Relaxed surfaces of ErPt2Al3 (P6/mmm)

Miller indices refer to the conventional cell with roughly a = 10.7 Å, c = 4.1 Å. A slab's termination, or an adsorbate's site, needn't be the most stable one. Unless it was free, the lattice is the bulk crystal's, which may come from another functional.

A (10-10) slab (48 Al, 16 Er and 32 Pt atoms), relaxed in r2SCAN with the first 50 atoms held:
96
Lattice="8.2685 0 0 4.1343 10.7743 0 0 0 33.9417" pbc="T T F"
Pt 0 0 12.162
Pt 4.134 0 12.162
Al 2.067 0 13.74
Al 6.201 0 13.74
Er 4.134 2.694 13.717
Er 8.269 2.694 13.717
Al 2.067 5.387 13.694
Al 6.201 5.387 13.694
Er 4.134 8.081 13.717
Er 8.269 8.081 13.717
Pt 4.134 5.387 15.272
Pt 8.269 5.387 15.272
Al 0 0 15.559
Al 4.134 0 15.559
Pt 2.067 1.503 15.779
Pt 6.201 1.503 15.779
Pt 6.201 9.271 15.779
Pt 10.336 9.271 15.779
Al 2.067 4.02 16.061
Al 6.201 4.02 16.061
Al 6.201 6.754 16.061
Al 10.336 6.754 16.061
Al 4.134 2.445 16.971
Al 8.269 2.445 16.971
Al 4.134 8.329 16.971
Al 8.269 8.329 16.971
Er 2.067 0 18.382
Er 6.201 0 18.382
Pt 2.067 3.006 18.382
Pt 6.201 3.006 18.382
Er 4.134 5.387 18.382
Er 8.269 5.387 18.382
Pt 6.201 7.768 18.382
Pt 10.336 7.768 18.382
Al 4.134 2.445 19.794
Al 8.269 2.445 19.794
Al 4.134 8.329 19.794
Al 8.269 8.329 19.794
Al 2.067 4.02 20.704
Al 6.201 4.02 20.704
Al 6.201 6.754 20.704
Al 10.336 6.754 20.704
Pt 2.067 1.503 20.986
Pt 6.201 1.503 20.986
Pt 6.201 9.271 20.986
Pt 10.336 9.271 20.986
Al 0 0 21.206
Al 4.134 0 21.206
Pt 4.134 5.387 21.493
Pt 8.269 5.387 21.493
Al 4.134 2.989 7.819
Al 4.134 7.785 7.819
Pt 2.13 2.327 9.076
Pt 6.139 2.327 9.076
Er 2.198 5.387 9.121
Er 6.07 5.387 9.121
Pt 6.139 8.448 9.076
Pt 10.398 8.448 9.076
Er 8.269 0.048 9.154
Er 8.269 10.726 9.154
Al 8.269 3.096 10.202
Al 8.269 7.678 10.202
Al 4.134 2.894 10.542
Al 4.134 7.881 10.542
Al 2.015 1.384 11.399
Al 6.254 1.384 11.399
Al 6.254 9.391 11.399
Al 10.283 9.391 11.399
Pt 2.055 3.89 11.669
Pt 6.213 3.89 11.669
Pt 6.213 6.885 11.669
Pt 10.324 6.885 11.669
Al 8.269 5.387 11.823
Al 4.134 5.387 11.913
Al 2.067 0 23.029
Al 6.201 0 23.029
Er 4.134 2.792 22.965
Er 4.134 7.982 22.965
Er 8.269 2.776 23.092
Al 2.082 5.387 23.088
Al 6.186 5.387 23.088
Er 8.269 7.998 23.092
Pt 4.134 0.215 24.696
Pt 4.134 10.56 24.696
Pt 2.124 3.882 25.096
Pt 6.145 3.882 25.096
Al 8.269 5.387 25.08
Pt 6.145 6.892 25.096
Pt 10.392 6.892 25.096
Al 1.828 1.417 25.288
Al 6.441 1.417 25.288
Al 6.441 9.358 25.288
Al 10.096 9.358 25.288
Al 4.134 5.387 25.509
Al 4.134 2.536 25.951
Al 4.134 8.238 25.951

A (10-10) slab (24 Al, 8 Er and 16 Pt atoms), relaxed in r2SCAN with the first 24 atoms held:
48
Lattice="4.1343 0 0 0 10.7743 0 0 0 33.0321" pbc="T T F"
Pt 0 0 12.162
Al 2.067 0 13.74
Er 0 2.694 13.717
Al 2.067 5.387 13.694
Er 0 8.081 13.717
Pt 0 5.387 15.272
Al 0 0 15.559
Pt 2.067 1.503 15.779
Pt 2.067 9.271 15.779
Al 2.067 4.02 16.061
Al 2.067 6.754 16.061
Al 0 2.445 16.971
Al 0 8.329 16.971
Er 2.067 0 18.382
Pt 2.067 3.006 18.382
Er 0 5.387 18.382
Pt 2.067 7.768 18.382
Al 0 2.445 19.794
Al 0 8.329 19.794
Al 2.067 4.02 20.704
Al 2.067 6.754 20.704
Pt 2.067 1.503 20.986
Pt 2.067 9.271 20.986
Al 0 0 21.206
Al 0 3.091 7.895
Al 0 7.683 7.895
Pt 2.067 2.399 9
Er 2.067 5.387 9.033
Pt 2.067 8.376 9
Er 0 0 9.154
Al 0 2.902 10.56
Al 0 7.872 10.56
Al 2.067 1.368 11.36
Al 2.067 9.406 11.36
Pt 2.067 3.896 11.646
Pt 2.067 6.878 11.646
Al 0 5.387 11.917
Pt 0 5.387 21.534
Al 2.067 0 22.98
Al 2.067 5.387 23.024
Er 0 2.731 23.147
Er 0 8.043 23.147
Pt 0 0 24.57
Pt 2.067 3.857 24.963
Pt 2.067 6.918 24.963
Al 0 5.387 25.098
Al 2.067 1.38 25.278
Al 2.067 9.394 25.278

A (22-41) slab (60 Al, 20 Er and 40 Pt atoms), relaxed in r2SCAN with the first 33 atoms held:
120
Lattice="13.5814 0 0 0.7603 13.5601 0 0 0 26.3024" pbc="T T F"
Pt 4.968 1.114 11.156
Pt 1.391 4.898 11.156
Al 9.491 7.031 11.234
Al 7.551 9.082 11.234
Pt 10.002 9.457 11.892
Al 9.482 2.576 12.154
Er 6.292 5.95 12.154
Al 3.103 9.323 12.154
Pt 2.583 2.442 12.416
Al 5.034 2.817 13.074
Al 3.094 4.868 13.074
Pt 11.194 7.001 13.151
Pt 7.617 10.785 13.151
Al 10.566 0.344 13.299
Er 0.38 0.359 13.282
Al 3.775 0.375 13.265
Er 7.171 0.359 13.282
Pt 11.825 2.619 13.282
Al 0.586 3.749 13.265
Al 9.491 5.088 13.282
Er 0.76 7.139 13.282
Al 5.611 9.191 13.282
Al 0.934 10.53 13.299
Pt 3.277 11.66 13.282
Pt 7.485 3.494 13.413
Pt 3.908 7.278 13.413
Al 12.008 9.411 13.49
Al 10.068 11.462 13.49
Pt 12.519 11.837 14.149
Al 11.999 4.956 14.411
Er 8.809 8.329 14.411
Al 5.62 11.703 14.411
Pt 5.1 4.822 14.672
Er 1.242 1.174 7.867
Al 11.592 4.578 7.973
Al 5.22 11.318 7.973
Pt 11.898 11.25 8.211
Al 11.546 0.151 8.476
Al 0.797 11.52 8.476
Al 4.372 0.453 8.674
Pt 6.17 2.32 8.726
Al 0.697 4.34 8.674
Pt 2.662 6.031 8.726
Al 13.017 9.113 8.698
Al 9.828 12.487 8.698
Pt 12.427 2.491 8.828
Al 9.453 5.807 8.75
Al 6.327 9.113 8.75
Pt 3.183 12.268 8.828
Er 9.298 2.405 8.938
Al 6.902 4.647 8.906
Al 5.026 6.631 8.906
Er 2.922 9.149 8.938
Er 9.749 9.218 8.908
Pt 11.749 6.893 8.968
Pt 7.54 11.345 8.968
Pt 7.476 7.068 9.576
Er 3.751 3.547 9.738
Al 6.913 0.179 9.839
Al 0.565 6.893 9.839
Pt 0.035 0.033 10.152
Al 2.522 0.475 10.729
Al 0.615 2.491 10.729
Pt 8.675 4.623 10.882
Pt 5.101 8.403 10.882
Pt 9.281 0.291 10.995
Al 11.659 1.367 10.998
Al 6.95 2.71 11.031
Al 3.095 6.788 11.031
Pt 0.81 9.25 10.995
Al 2.018 11.564 10.998
Er 12.221 11.555 11.01
Er 11.865 4.757 11.125
Al 12.037 8.184 11.092
Er 5.413 11.58 11.125
Al 8.845 11.56 11.092
Al 7.573 5.34 15.188
Al 5.756 7.262 15.188
Pt 13.734 9.381 15.393
Pt 10.135 13.187 15.393
Al 13.098 2.682 15.516
Al 6.309 2.762 15.494
Er 9.722 2.785 15.525
Al 3.111 6.144 15.494
Al 11.9 7.591 15.53
Er 3.325 9.551 15.525
Al 8.245 11.456 15.53
Al 3.411 12.928 15.516
Pt 4.983 0.48 15.555
Er 2.909 2.75 15.556
Pt 0.759 4.949 15.555
Pt 10.032 5.84 15.744
Pt 6.393 9.689 15.744
Al 11.795 0.262 15.869
Al 0.922 11.762 15.869
Pt 0.69 0.652 16.39
Al 7.299 0.456 16.605
Al 0.864 7.262 16.605
Er 11.256 10.643 16.768
Pt 7.593 7.179 17.027
Pt 11.761 2.131 17.56
Pt 7.62 2.76 17.606
Er 5.358 5.066 17.637
Er 12.192 5.059 17.567
Pt 3.182 7.453 17.606
Al 10.073 7.666 17.646
Al 8.218 9.628 17.646
Pt 2.786 11.623 17.56
Er 5.734 11.889 17.567
Al 8.646 5.032 17.732
Al 5.508 8.351 17.732
Al 9.616 0.754 17.82
Pt 12.483 8.237 17.827
Al 1.291 9.559 17.82
Pt 8.923 12.002 17.827
Al 5.266 1.758 17.873
Al 2.05 5.159 17.873
Al 2.745 0.536 18.011
Al 0.689 2.711 18.011
Pt 3.212 3.037 18.34

A (21-31) slab (48 Al, 16 Er and 32 Pt atoms), relaxed in r2SCAN with the first 39 atoms held:
96
Lattice="11.5403 0 0 -2.0674 13.4231 0 0 0 25.7622" pbc="T T F"
Al 6.726 6.713 10.885
Pt 7.99 8.938 11.072
Al 5.924 13.062 11.132
Al 8.732 2.29 11.166
Al 1.43 12.361 11.153
Pt 9.473 4.775 11.373
Pt 2.299 5.514 11.383
Al 8.207 11.451 11.538
Er 0.447 3 11.82
Al -0.051 6.359 11.807
Er -0.586 9.712 11.82
Er 5.184 9.712 11.82
Al -1.122 13.065 11.834
Al 2.161 7.973 12.102
Pt 10.136 0.486 12.258
Pt 2.962 1.225 12.267
Al 3.703 3.71 12.474
Al 4.443 6.362 12.508
Al 8.937 7.063 12.488
Pt 2.377 10.486 12.569
Al 3.642 12.71 12.756
Pt 7.329 1.26 13.006
Er 6.958 4.388 13.162
Pt 6.587 7.515 13.318
Al 8.207 9.488 13.568
Al 4.979 1.712 13.836
Al 9.473 2.413 13.815
Al 10.213 5.065 13.849
Pt 9.471 11.712 13.755
Pt -0.586 7.55 14.056
Pt 3.781 8.289 14.066
Al 0.215 0.802 14.221
Al 2.427 2.416 14.517
Er 1.928 5.775 14.503
Al 1.43 9.134 14.49
Er 0.895 12.487 14.503
Er 6.665 12.487 14.503
Al 3.642 10.748 14.785
Pt 0.076 3.261 14.941
Pt 2.336 9.368 7.807
Er 1.937 12.252 8.092
Pt 4.077 1.812 8.244
Al 5.625 3.77 8.169
Al 4.508 10.247 8.406
Pt 6.495 6.222 8.497
Al 5.239 13.04 8.503
Al -0.075 9.594 8.555
Al 6.682 8.671 8.777
Pt 7.827 2.038 8.868
Pt 0.655 2.767 8.994
Al 9.9 3.548 9.011
Er 3.751 7.062 9.102
Al 8.959 10.326 9.141
Er 10.537 0.256 9.266
Er 9.458 6.986 9.318
Al 0.602 5.227 9.372
Pt 6.622 11.172 9.501
Pt -0.587 11.864 9.63
Al 2.186 0.912 9.66
Al 2.957 3.555 9.73
Pt 0.815 7.679 9.831
Al 7.49 4.347 9.876
Al 2.209 9.853 10.151
Pt 3.786 11.917 10.298
Er 5.455 1.586 10.533
Pt 5.08 4.705 10.612
Pt 4.383 4.004 14.919
Al 5.92 9.271 15.047
Al 5.196 6.503 15.151
Al -1.155 9.83 15.247
Pt 3.838 13.265 15.287
Al 7.389 1.934 15.454
Pt 8.843 4.095 15.734
Er 8.441 7.194 15.745
Pt 8.047 10.286 16.022
Al -1.861 12.317 16.313
Al 6.377 4.346 16.356
Pt 1.517 1.096 16.488
Al -0.605 5.302 16.539
Al 0.228 7.909 16.625
Pt 0.963 10.377 16.604
Pt 5.218 10.987 16.825
Er 4.493 1.812 16.995
Al 1.763 3.558 16.958
Er 3.397 8.499 17.042
Er 10.151 1.764 17.119
Al 2.94 11.866 17.23
Al 3.995 5.26 17.261
Pt 1.669 6.032 17.334
Pt 6.189 6.628 17.474
Al 7.259 0.105 17.578
Al 7.368 12.076 17.647
Al 0.51 12.668 17.627
Al 6.607 9.072 17.697
Pt 7.396 2.568 17.819
Al 8.161 5.058 18.065

A (11-20) slab (24 Al, 8 Er and 16 Pt atoms), relaxed in r2SCAN with the first 20 atoms held:
48
Lattice="4.1343 0 0 0 18.6617 0 0 0 25.9181" pbc="T T F"
Er 2.067 0 11.524
Al 0 2.823 11.524
Al 2.067 4.642 11.524
Pt 0 6.221 11.524
Er 0 9.331 11.524
Pt 0 12.441 11.524
Al 2.067 14.019 11.524
Al 0 15.839 11.524
Al 2.067 7.01 12.891
Al 2.067 11.652 12.891
Pt 2.067 2.603 13.027
Pt 2.067 16.058 13.027
Pt 2.067 9.331 13.905
Al 0 1.412 13.969
Al 0 17.25 13.969
Er 0 4.665 14.218
Er 0 13.996 14.218
Pt 2.067 0 14.53
Al 0 7.919 14.466
Al 0 10.742 14.466
Pt 2.067 6.512 7.896
Pt 2.067 12.15 7.896
Al 0 7.884 8.443
Al 0 10.778 8.443
Pt 2.067 0 8.848
Er 0 4.747 8.959
Er 0 13.914 8.959
Al 0 1.413 9.136
Al 0 17.249 9.136
Pt 2.067 9.331 9.181
Pt 2.067 2.661 9.932
Pt 2.067 16.001 9.932
Al 2.067 7.065 10.221
Al 2.067 11.597 10.221
Al 2.067 2.321 15.505
Pt 2.067 6.721 15.462
Pt 2.067 11.94 15.462
Al 2.067 16.341 15.505
Al 2.067 4.675 16.831
Er 2.067 9.331 16.824
Al 2.067 13.986 16.831
Er 0 0 16.874
Pt 0 3.111 16.933
Al 0 6.683 16.903
Al 0 11.978 16.903
Pt 0 15.551 16.933
Al 2.067 2.239 18.112
Al 2.067 16.423 18.112

A (20-21) slab (48 Al, 16 Er and 32 Pt atoms), relaxed in r2SCAN with the first 38 atoms held:
96
Lattice="10.7743 0 0 5.3872 12.4673 0 0 0 28.2524" pbc="T T F"
Pt 5.387 0.414 11.861
Al 8.329 6.54 11.956
Al 13.219 6.54 11.956
Pt 9.271 8.803 12.713
Pt 12.277 8.803 12.713
Al 4.02 2.376 12.885
Al 6.754 2.376 12.885
Er 5.387 5.484 12.892
Al 4.02 8.592 12.9
Al 6.754 8.592 12.9
Er 8.081 11.717 12.892
Er 13.468 11.717 12.892
Pt 1.503 2.164 13.072
Pt 9.271 2.164 13.072
Al 2.445 4.427 13.828
Al 8.329 4.427 13.828
Pt 5.387 10.554 13.924
Al 10.774 10.339 14.114
Al 10.774 0.638 14.424
Pt 3.006 6.855 14.439
Pt 7.768 6.855 14.439
Er 10.774 6.855 14.439
Al 5.387 0.604 14.455
Al 10.774 3.371 14.765
Pt 5.387 3.156 14.955
Al 8.329 9.282 15.05
Al 13.219 9.282 15.05
Pt 9.271 11.545 15.807
Pt 12.277 11.545 15.807
Er 2.694 1.992 15.986
Er 8.081 1.992 15.986
Al 4.02 5.118 15.979
Al 6.754 5.118 15.979
Er 5.387 8.226 15.986
Al 6.754 11.334 15.994
Al 14.795 11.334 15.994
Pt 9.271 4.906 16.166
Pt 12.277 4.906 16.166
Al 8.527 11.318 7.775
Al 13.022 11.318 7.775
Al 10.774 4.699 8.194
Pt 2.973 1.4 8.371
Pt 7.802 1.4 8.371
Er 10.774 1.431 8.378
Al 10.774 7.857 8.475
Al 2.456 3.811 8.74
Al 8.318 3.811 8.74
Pt 10.774 10.352 8.707
Al 5.387 9.943 8.871
Pt 9.233 6.154 9.546
Pt 12.316 6.154 9.546
Er 5.387 2.737 9.84
Al 4.046 5.939 9.776
Al 6.729 5.939 9.776
Pt 6.897 11.78 9.831
Pt 14.651 11.78 9.831
Er 8.144 8.977 9.905
Er 13.405 8.977 9.905
Al 9.396 12.164 9.968
Al 12.152 12.164 9.968
Al 2.29 1.754 10.682
Al 8.484 1.754 10.682
Pt 5.387 7.978 10.655
Al 10.774 7.363 11.203
Pt 3.046 4.132 11.305
Pt 7.728 4.132 11.305
Al 10.774 10.268 11.32
Er 10.774 4.082 11.353
Al 5.387 10.447 11.413
Al 10.774 0.671 11.544
Al 8.358 7.236 16.873
Al 13.19 7.236 16.873
Pt 10.774 0.807 16.981
Al 5.387 0.636 17.238
Al 10.774 3.344 17.447
Er 10.774 9.545 17.618
Pt 7.739 9.622 17.611
Pt 13.81 9.622 17.611
Al 5.387 3.409 17.671
Al 10.774 6.271 17.682
Pt 5.387 5.937 17.983
Al 8.3 12.001 18.201
Al 13.249 12.001 18.201
Pt 3.687 1.876 18.66
Pt 7.087 1.876 18.66
Er 5.387 10.938 18.8
Er 2.629 4.697 18.916
Er 8.145 4.697 18.916
Al 4.029 7.838 19.047
Al 6.745 7.838 19.047
Al 1.318 1.543 19.198
Al 9.456 1.543 19.198
Pt 9.226 7.504 19.196
Pt 12.323 7.504 19.196
Pt 10.774 3.618 19.867
Al 10.774 6.014 20.434

A (10-11) slab (36 Al, 12 Er and 24 Pt atoms), relaxed in r2SCAN with the first 27 atoms held:
72
Lattice="10.7743 0 0 5.3872 10.2057 0 0 0 26.6102" pbc="T T F"
Er 5.387 1.675 11.42
Al 5.387 6.799 11.411
Al 10.774 6.757 11.429
Al 2.445 0.384 11.992
Al 8.329 0.384 11.992
Pt 9.271 4.892 12.255
Pt 12.277 4.892 12.255
Al 4.02 4.634 12.369
Al 6.754 4.634 12.369
Al 5.387 9.299 12.563
Pt 10.774 9.037 12.68
Pt 3.006 2.512 13.31
Pt 7.768 2.512 13.31
Er 10.774 2.512 13.31
Er 8.081 7.615 13.31
Er 13.468 7.615 13.31
Pt 5.387 6.193 13.94
Al 10.774 5.931 14.056
Al 4.02 0.39 14.25
Al 6.754 0.39 14.25
Pt 1.503 0.132 14.364
Pt 9.271 0.132 14.364
Al 8.329 4.64 14.628
Al 13.219 4.64 14.628
Er 5.387 3.35 15.2
Al 10.774 8.431 15.209
Al 5.387 8.473 15.19
Al 10.774 5.211 7.925
Er 5.387 0.051 8.025
Al 8.049 8.705 8.304
Al 13.5 8.705 8.304
Pt 9.238 3.352 8.587
Pt 12.311 3.352 8.587
Al 4.027 2.995 8.658
Al 6.747 2.995 8.658
Al 5.387 7.251 8.832
Pt 10.774 7.515 8.908
Er 10.774 0.842 9.424
Pt 3.022 0.821 9.451
Pt 7.752 0.821 9.451
Er 8.146 5.892 9.612
Er 13.403 5.892 9.612
Pt 5.387 4.711 10.035
Al 10.774 4.007 10.423
Pt 6.87 8.666 10.567
Pt 14.679 8.666 10.567
Al 9.397 8.937 10.55
Al 12.151 8.937 10.55
Al 2.379 2.851 10.882
Al 8.395 2.851 10.882
Al 2.367 2.154 15.72
Al 8.408 2.154 15.72
Al 4.016 6.283 16.008
Al 6.758 6.283 16.008
Pt 9.269 6.609 16.133
Pt 12.28 6.609 16.133
Al 10.774 1.046 16.181
Pt 5.387 0.337 16.6
Er 8.01 9.316 16.992
Er 13.539 9.316 16.992
Pt 2.969 4.202 17.107
Pt 7.805 4.202 17.107
Er 10.774 4.176 17.158
Pt 5.387 7.672 17.69
Al 10.774 8.003 17.731
Al 3.993 2.066 17.918
Al 6.781 2.066 17.918
Pt 1.535 1.635 18.034
Pt 9.239 1.635 18.034
Al 7.652 6.421 18.343
Al 13.897 6.421 18.343
Al 5.387 9.968 18.681

A (11-21) slab (48 Al, 16 Er and 32 Pt atoms), relaxed in r2SCAN with the first 36 atoms held:
96
Lattice="11.5403 0 0 -3.5485 10.9812 0 0 0 28.482" pbc="T T F"
Al 5.975 0.321 11.835
Er 2.222 3.053 11.835
Er 7.992 3.053 11.835
Al -1.532 5.784 11.835
Er 0.447 8.543 11.835
Al 5.245 4.808 11.986
Al 2.962 6.469 11.986
Pt 3.625 0.557 12.75
Pt -0.585 3.62 12.75
Al 7.456 6.301 12.667
Al 3.703 9.032 12.667
Pt 5.106 7.016 13.284
Pt 7.992 0.41 13.475
Al 5.245 2.409 13.475
Al 0.68 5.731 13.475
Pt -2.067 7.731 13.475
Er 6.958 9.561 13.475
Pt 0.818 1.124 13.665
Pt 6.509 4.52 14.2
Pt 2.299 7.584 14.2
Al 10.008 1.84 14.282
Al -1.327 10.089 14.282
Al 2.962 1.671 14.963
Al 0.68 3.333 14.963
Al 7.456 2.356 15.115
Er 3.703 5.088 15.115
Er 9.473 5.088 15.115
Al -0.051 7.819 15.115
Er 1.928 10.578 15.115
Al 6.726 6.843 15.266
Al 4.443 8.504 15.266
Al 8.732 0.086 15.947
Al -2.603 8.336 15.947
Pt 5.106 2.592 16.03
Pt 0.896 5.656 16.03
Pt 6.587 9.051 16.564
Pt 3.677 0.556 7.869
Pt -0.602 3.67 7.869
Er 0.811 1.115 8.598
Al 3.753 2.849 8.635
Al 1.557 4.447 8.635
Al 7.944 8.276 8.624
Al 5.432 10.104 8.624
Al 8.526 3.765 8.66
Al 0.96 9.271 8.66
Er 6.48 1.091 8.764
Er -0.954 6.501 8.764
Pt 9.4 1.567 9.403
Al 6.035 4.355 9.39
Al 2.288 7.082 9.39
Pt -1.4 9.427 9.403
Pt 3.667 5.039 9.94
Pt 8.01 5.878 10.084
Pt 3.13 9.429 10.084
Al 3.676 0.431 10.244
Al -0.72 3.631 10.244
Er 5.463 7.506 10.303
Pt 7.343 10.09 10.361
Pt 5.061 2.512 10.922
Pt 0.834 5.588 10.922
Al 8.776 8.119 11.09
Al 5.027 10.847 11.09
Al 10.805 1.325 11.599
Al -2.061 10.689 11.599
Pt 9.505 2.391 16.734
Pt -0.648 9.78 16.734
Er 0.451 0.62 16.763
Al 6.61 4.584 16.761
Al 2.329 7.699 16.761
Pt 2.289 3.145 16.951
Al 3.722 1.152 17.553
Al -0.048 3.895 17.553
Pt 8.022 6.583 17.553
Pt 3.797 9.657 17.553
Al 4.451 3.858 18.119
Al 2.303 5.421 18.119
Al 8.84 4.252 18.249
Al 1.327 9.719 18.249
Er 6.921 1.65 18.29
Er -0.558 7.093 18.29
Er 5.159 7.089 18.534
Al 8.304 8.896 18.589
Al 5.912 10.637 18.589
Al 10.268 2.209 19.308
Pt 6.561 4.611 19.333
Pt 2.37 7.661 19.333
Al -1.055 10.449 19.308
Pt 0.173 0.238 19.575
Pt 4.692 0.722 19.858
Er 1.939 2.665 19.867
Pt -0.756 4.687 19.858
Al 8.548 6.002 20.102
Al 3.083 9.979 20.102
Pt 3.642 5.004 20.194
Al 5.156 3.047 20.656
Al 1.314 5.843 20.656

A (0001) slab (36 Al, 12 Er and 24 Pt atoms), relaxed in r2SCAN with the first 24 atoms held:
72
Lattice="10.7743 0 0 -5.3872 9.3308 0 0 0 25.6157" pbc="T T F"
Er 5.387 0 11.774
Al 2.445 1.412 11.774
Al 8.329 1.412 11.774
Al 0 2.823 11.774
Pt 5.387 3.11 11.774
Er -2.694 4.665 11.774
Er 2.694 4.665 11.774
Pt 0 6.221 11.774
Al 5.387 6.508 11.774
Al -2.942 7.919 11.774
Al 2.942 7.919 11.774
Er 0 0 13.841
Pt 3.006 0 13.841
Pt 7.768 0 13.841
Al 4.02 2.321 13.841
Al 6.754 2.321 13.841
Pt -1.503 2.603 13.841
Pt 1.503 2.603 13.841
Al 0 4.642 13.841
Al 5.387 4.689 13.841
Pt -3.884 6.727 13.841
Pt 3.884 6.727 13.841
Al -1.367 7.01 13.841
Al 1.367 7.01 13.841
Al 2.683 1.549 7.547
Al 8.092 1.549 7.547
Al 0 3.098 7.547
Al 5.387 6.233 7.547
Al -2.704 7.782 7.547
Al 2.704 7.782 7.547
Er 5.387 0 7.836
Pt 5.387 3.11 7.799
Er -2.694 4.665 7.836
Er 2.694 4.665 7.836
Pt 0 6.221 7.799
Er 0 0 9.582
Pt 2.997 0 9.672
Pt 7.777 0 9.672
Pt -1.498 2.595 9.672
Pt 1.498 2.595 9.672
Pt -3.889 6.735 9.672
Pt 3.889 6.735 9.672
Al 4.013 2.317 9.754
Al 6.761 2.317 9.754
Al 0 4.634 9.754
Al 5.387 4.697 9.754
Al -1.374 7.014 9.754
Al 1.374 7.014 9.754
Er 5.387 0 15.927
Al 2.399 1.385 15.895
Al 8.376 1.385 15.895
Al 0 2.77 15.895
Pt 5.387 3.11 15.878
Er -2.694 4.665 15.927
Er 2.694 4.665 15.927
Pt 0 6.221 15.878
Al 5.387 6.561 15.895
Al -2.988 7.946 15.895
Al 2.988 7.946 15.895
Er 0 0 17.935
Pt 3.007 0 17.877
Pt 7.767 0 17.877
Pt -1.504 2.604 17.877
Pt 1.504 2.604 17.877
Pt -3.884 6.727 17.877
Pt 3.884 6.727 17.877
Al 4.01 2.315 17.979
Al 6.765 2.315 17.979
Al 0 4.63 17.979
Al 5.387 4.701 17.979
Al -1.378 7.016 17.979
Al 1.378 7.016 17.979

A (21-30) slab (36 Al, 12 Er and 24 Pt atoms), relaxed in r2SCAN with the first 28 atoms held:
72
Lattice="4.1343 0 0 0 28.5061 0 0 0 25.8951" pbc="T T F"
Al 2.067 3.039 11.167
Er 2.067 10.181 11.184
Al 2.067 17.322 11.202
Er 0 24.434 11.184
Al 0 7.409 11.718
Pt 2.067 19.793 11.759
Al 0 21.286 12.043
Al 2.067 26.987 12.044
Al 2.067 5.622 12.061
Pt 2.067 13.021 12.168
Pt 0 4.072 12.36
Al 0 18.513 12.577
Pt 2.067 22.634 12.743
Er 0 1.018 12.948
Er 0 15.271 12.948
Pt 2.067 7.908 13.152
Al 0 12.029 13.318
Pt 0 26.47 13.535
Pt 2.067 17.521 13.727
Al 2.067 24.92 13.834
Al 2.067 3.556 13.851
Al 0 9.257 13.852
Pt 2.067 10.749 14.136
Al 0 23.134 14.177
Er 0 6.108 14.711
Al 2.067 13.22 14.693
Er 2.067 20.362 14.711
Al 2.067 27.503 14.728
Al 2.067 21.342 7.809
Er 2.067 0.092 7.914
Al 0 26.015 8.163
Pt 2.067 9.63 8.526
Al 0 11.092 8.545
Al 2.067 16.988 8.635
Al 2.067 23.969 8.626
Pt 2.067 3.003 8.737
Pt 0 22.393 8.819
Al 0 8.326 9.089
Pt 2.067 12.318 9.305
Er 0 5.047 9.521
Er 0 19.363 9.455
Al 0 1.849 9.568
Pt 2.067 26.23 9.588
Pt 0 16.314 9.996
Pt 2.067 7.23 10.103
Al 2.067 14.733 10.225
Al 2.067 21.889 10.363
Al 0 27.589 10.414
Al 0 13.087 10.558
Pt 2.067 0.563 10.687
Al 0 17.614 15.224
Pt 2.067 1.481 15.306
Al 2.067 8.68 15.533
Al 2.067 15.795 15.557
Al 0 2.933 15.713
Pt 0 14.198 15.824
Pt 2.067 23.262 15.787
Al 0 0.157 16.275
Pt 2.067 4.401 16.299
Er 0 25.49 16.341
Er 0 11.221 16.408
Al 0 22.165 16.799
Pt 2.067 17.966 16.852
Pt 0 8.213 17.103
Pt 2.067 27.423 17.1
Al 2.067 6.673 17.297
Pt 2.067 20.821 17.339
Al 2.067 13.709 17.407
Al 0 19.38 17.366
Al 0 4.978 17.573
Er 0 16.11 17.918
Al 2.067 9.331 18.072
